Relaxed structures: R-3m Bi2Te3(0001) on P21/c As2S3(010)

6 cells of Bi2Te3(0001) on 2 of As2S3(010), with [1-210] along [100]; the film is strained by +0.5% and −3.1% in the plane and +1.6% along its normal. The learned potential PET-MAD placed the film on the substrate, for up to three pairs of terminations. DFT then relaxed up to 6 Å on each side of the interface, with the rest of the substrate held and the rest of the film rigid, and the same atoms of each slab alone.

The interface (32 As, 36 Bi, 48 S and 54 Te atoms), relaxed in r2SCAN+rVV10:
170
Lattice="4.2578 0 0 -0.1768 22.9432 0 0 0 64" pbc="T T F"
S 0.108 9.723 7.396
S 0.019 21.195 7.396
S 0.158 4.653 7.491
S 0.07 16.124 7.491
As 1.598 11.314 8.073
As 1.51 22.785 8.073
As 1.663 3.079 8.173
As 1.574 14.551 8.173
S 2.47 7.175 8.396
S 2.381 18.647 8.396
S 0.378 1.438 9.118
S 0.289 12.909 9.118
As 3.77 5.612 9.433
As 3.75 8.818 9.374
As 3.682 17.084 9.433
As 3.661 20.289 9.374
S 2.23 10.385 10.021
S 2.141 21.856 10.021
S 2.284 4.006 10.147
S 2.195 15.477 10.147
S 2.025 7.484 12.204
S 1.936 18.955 12.204
S 2.08 1.14 12.384
S 1.991 12.611 12.384
As 0.55 5.888 12.934
As 0.462 17.359 12.934
As 0.57 2.692 13.058
As 0.482 14.164 13.058
S 3.926 10.07 13.201
S 3.838 21.542 13.201
S 1.842 4.334 14.037
S 1.753 15.806 14.037
As 2.655 8.428 14.18
As 2.566 19.9 14.18
As 2.724 0.152 14.304
As 2.635 11.623 14.304
S 4.164 6.875 14.854
S 4.076 18.347 14.854
S 4.198 1.748 15.034
S 4.109 13.22 15.034
S -0.028 9.724 17.009
S -0.117 21.195 17.009
S 0.005 4.596 17.189
S -0.084 16.068 17.189
As 1.446 11.32 17.739
As 1.357 22.791 17.739
As 1.515 3.043 17.863
As 1.426 14.515 17.863
S 2.328 7.137 18.006
S 2.239 18.609 18.006
S 0.243 1.401 18.842
S 0.155 12.873 18.842
As 3.599 8.779 18.985
As 3.511 20.251 18.985
As 3.619 5.584 19.109
As 3.531 17.056 19.109
S 2.09 10.332 19.659
S 2.001 21.804 19.659
S 2.145 3.988 19.839
S 2.057 15.46 19.839
S 1.791 19.04 21.901
S 1.862 7.533 21.968
S 1.844 12.546 22.033
S 1.92 1.123 22.05
As 0.348 14.167 22.53
As 0.335 17.38 22.484
As 0.415 2.691 22.703
As 0.395 5.92 22.672
S 3.792 10.104 23.048
S 3.71 21.525 23.003
S 1.639 15.807 23.498
S 1.681 4.335 23.714
As 2.439 19.853 23.928
As 2.555 0.182 24.011
As 2.488 8.456 23.958
As 2.494 11.748 24.049
S 3.932 18.217 24.484
S 3.983 6.857 24.628
S 3.972 13.402 24.576
S 4.035 1.782 24.69
Te 1.949 15.776 27.52
Te 2.075 0.486 27.618
Te 4.173 4.308 27.559
Te 2.013 8.143 27.602
Te 4.106 11.889 27.61
Te 4.045 19.669 27.605
Bi 4.193 1.826 29.325
Bi 2.041 5.602 29.301
Bi 1.984 13.278 29.301
Bi 4.074 17.082 29.265
Bi 4.129 9.421 29.366
Bi 1.929 20.931 29.371
Te 2.069 3.112 31.394
Te 4.168 6.91 31.407
Te 2.01 10.767 31.396
Te 4.101 14.585 31.36
Te 1.945 18.388 31.383
Te 4.042 22.238 31.413
Bi 2.097 0.617 33.463
Bi 4.197 4.441 33.463
Bi 2.038 8.264 33.463
Bi 4.138 12.088 33.463
Bi 1.98 15.912 33.463
Bi 4.079 19.736 33.463
Te 4.219 1.912 35.213
Te 2.06 5.736 35.213
Te 4.16 9.56 35.213
Te 2.001 13.384 35.213
Te 4.101 17.208 35.213
Te 1.942 21.032 35.213
Te 2.07 3.114 38.274
Te 4.17 6.938 38.274
Te 2.011 10.762 38.274
Te 4.111 14.586 38.274
Te 1.952 18.41 38.274
Te 4.052 22.234 38.274
Bi 2.098 0.586 40.021
Bi 4.198 4.41 40.021
Bi 2.039 8.233 40.021
Bi 4.139 12.057 40.021
Bi 1.98 15.881 40.021
Bi 4.08 19.705 40.021
Te 4.215 1.875 42.088
Te 2.057 5.698 42.088
Te 4.156 9.522 42.088
Te 1.998 13.346 42.088
Te 4.097 17.17 42.088
Te 1.939 20.994 42.088
Bi 2.078 3.166 44.155
Bi 4.177 6.99 44.155
Bi 2.019 10.814 44.155
Bi 4.118 14.638 44.155
Bi 1.96 18.462 44.155
Bi 4.059 22.285 44.155
Te 2.1 0.637 45.905
Te 4.199 4.461 45.905
Te 2.041 8.285 45.905
Te 4.14 12.109 45.905
Te 1.982 15.933 45.905
Te 4.081 19.757 45.905
Te 4.209 1.84 48.966
Te 2.05 5.664 48.966
Te 4.15 9.488 48.966
Te 1.992 13.311 48.966
Te 4.091 17.135 48.966
Te 1.933 20.959 48.966
Bi 2.078 3.135 50.712
Bi 4.178 6.959 50.712
Bi 2.019 10.783 50.712
Bi 4.119 14.607 50.712
Bi 1.961 18.43 50.712
Bi 4.06 22.254 50.712
Te 2.104 0.629 52.774
Te 4.204 4.453 52.774
Te 2.045 8.277 52.774
Te 4.145 12.101 52.774
Te 1.986 15.925 52.774
Te 4.086 19.748 52.774
Bi 4.233 1.945 54.861
Bi 2.075 5.769 54.861
Bi 4.174 9.593 54.861
Bi 2.016 13.417 54.861
Bi 4.115 17.241 54.861
Bi 1.957 21.064 54.861
Te 2.1 3.252 56.599
Te 4.199 7.075 56.599
Te 2.041 10.899 56.599
Te 4.141 14.723 56.599
Te 1.982 18.547 56.599
Te 4.082 22.371 56.599

The strained slab of R-3m Bi2Te3(0001) alone (36 Bi and 54 Te atoms), relaxed in r2SCAN+rVV10:
90
Lattice="4.2578 0 0 -0.1768 22.9432 0 0 0 43.2" pbc="T T F"
Te 2.07 0.478 7.096
Te 4.169 4.301 7.096
Te 2.01 8.124 7.096
Te 4.11 11.949 7.097
Te 1.952 15.773 7.097
Te 4.051 19.597 7.097
Bi 4.197 1.788 8.831
Bi 2.038 5.611 8.831
Bi 4.138 9.435 8.83
Bi 1.979 13.26 8.831
Bi 4.079 17.084 8.831
Bi 1.92 20.908 8.831
Te 2.065 3.1 10.902
Te 4.164 6.924 10.901
Te 2.006 10.748 10.901
Te 4.105 14.572 10.902
Te 1.947 18.396 10.902
Te 4.046 22.22 10.902
Bi 2.095 0.605 12.973
Bi 4.194 4.428 12.973
Bi 2.036 8.252 12.973
Bi 4.135 12.076 12.973
Bi 1.977 15.9 12.973
Bi 4.076 19.724 12.973
Te 4.216 1.9 14.723
Te 2.058 5.724 14.723
Te 4.157 9.548 14.723
Te 1.999 13.372 14.723
Te 4.098 17.195 14.723
Te 1.94 21.019 14.723
Te 2.067 3.102 17.784
Te 4.167 6.926 17.784
Te 2.009 10.75 17.784
Te 4.108 14.574 17.784
Te 1.95 18.398 17.784
Te 4.049 22.221 17.784
Bi 2.095 0.574 19.53
Bi 4.195 4.397 19.53
Bi 2.037 8.221 19.53
Bi 4.136 12.045 19.53
Bi 1.978 15.869 19.53
Bi 4.077 19.693 19.53
Te 4.212 1.862 21.598
Te 2.054 5.686 21.598
Te 4.154 9.51 21.598
Te 1.995 13.334 21.598
Te 4.095 17.158 21.598
Te 1.936 20.982 21.598
Bi 2.075 3.154 23.665
Bi 4.175 6.978 23.665
Bi 2.016 10.802 23.665
Bi 4.116 14.626 23.665
Bi 1.957 18.449 23.665
Bi 4.057 22.273 23.665
Te 2.097 0.625 25.415
Te 4.196 4.449 25.415
Te 2.038 8.273 25.415
Te 4.138 12.097 25.415
Te 1.979 15.921 25.415
Te 4.079 19.745 25.415
Te 4.206 1.827 28.476
Te 2.048 5.651 28.476
Te 4.147 9.475 28.476
Te 1.989 13.299 28.476
Te 4.088 17.123 28.476
Te 1.93 20.947 28.476
Bi 2.076 3.123 30.222
Bi 4.175 6.947 30.222
Bi 2.017 10.771 30.222
Bi 4.116 14.594 30.222
Bi 1.958 18.418 30.222
Bi 4.057 22.242 30.222
Te 2.102 0.617 32.283
Te 4.201 4.441 32.283
Te 2.043 8.265 32.283
Te 4.142 12.088 32.283
Te 1.984 15.912 32.283
Te 4.083 19.736 32.283
Bi 4.231 1.933 34.371
Bi 2.072 5.757 34.371
Bi 4.172 9.581 34.371
Bi 2.013 13.405 34.371
Bi 4.113 17.228 34.371
Bi 1.954 21.052 34.371
Te 2.097 3.24 36.108
Te 4.197 7.063 36.108
Te 2.038 10.887 36.108
Te 4.138 14.711 36.108
Te 1.98 18.535 36.108
Te 4.079 22.359 36.108
